Relaxed structures: WSe2 on ZrNCl

In the stack, the two sheets are strained by up to about 3% to share a cell.

The stack (Cl14N14Se18W9Zr14), relaxed in r2SCAN+rVV10:
69
Lattice="9.7284 0 0 4.8642 8.425 0 0 0 27.0279" pbc="T T F"
Cl 2.086 0.402 7.055
Cl 8.337 1.606 7.055
Cl 4.864 2.808 7.052
Cl 11.117 4.013 7.055
Cl 7.646 5.216 7.055
Cl 4.169 6.417 7.055
Cl 10.423 7.621 7.055
Zr 0 0 8.833
Zr 6.254 1.203 8.831
Zr 2.779 2.408 8.831
Zr 9.032 3.611 8.832
Zr 5.559 4.814 8.831
Zr 11.814 6.017 8.831
Zr 8.339 7.222 8.832
N 4.169 0.803 9.267
N 10.423 2.006 9.268
N 6.949 3.21 9.267
N 3.475 4.413 9.267
N 9.728 5.617 9.268
N 6.254 6.821 9.268
N 12.508 8.024 9.268
N 0 0 10.969
N 6.254 1.204 10.966
N 2.78 2.408 10.966
N 9.032 3.61 10.966
N 5.559 4.814 10.965
N 11.814 6.016 10.966
N 8.338 7.223 10.966
Zr 4.169 0.803 11.401
Zr 10.423 2.007 11.402
Zr 6.948 3.21 11.403
Zr 3.475 4.413 11.403
Zr 9.728 5.616 11.4
Zr 6.254 6.82 11.402
Zr 12.508 8.023 11.401
Cl 2.088 0.408 13.18
Cl 8.338 1.605 13.184
Cl 4.868 2.81 13.182
Cl 11.113 4.006 13.176
Cl 7.637 5.221 13.174
Cl 4.169 6.413 13.182
Cl 10.429 7.621 13.166
Se 3.55 2.04 16.666
Se 6.793 2.042 16.666
Se 10.041 2.043 16.665
Se 8.423 4.849 16.674
Se 5.175 4.85 16.664
Se 11.661 4.857 16.672
Se 6.796 7.655 16.67
Se 10.034 7.658 16.68
Se 13.28 7.663 16.668
W 0.311 0.171 18.359
W 3.55 0.17 18.363
W 6.795 0.171 18.362
W 1.932 2.98 18.359
W 5.172 2.978 18.357
W 8.418 2.976 18.359
W 3.555 5.789 18.359
W 6.796 5.784 18.36
W 10.039 5.786 18.367
Se 3.552 2.043 20.05
Se 6.794 2.044 20.048
Se 10.039 2.042 20.049
Se 5.175 4.849 20.049
Se 13.283 7.66 20.05
Se 8.416 4.847 20.052
Se 11.663 4.851 20.052
Se 6.794 7.657 20.051
Se 10.038 7.661 20.054
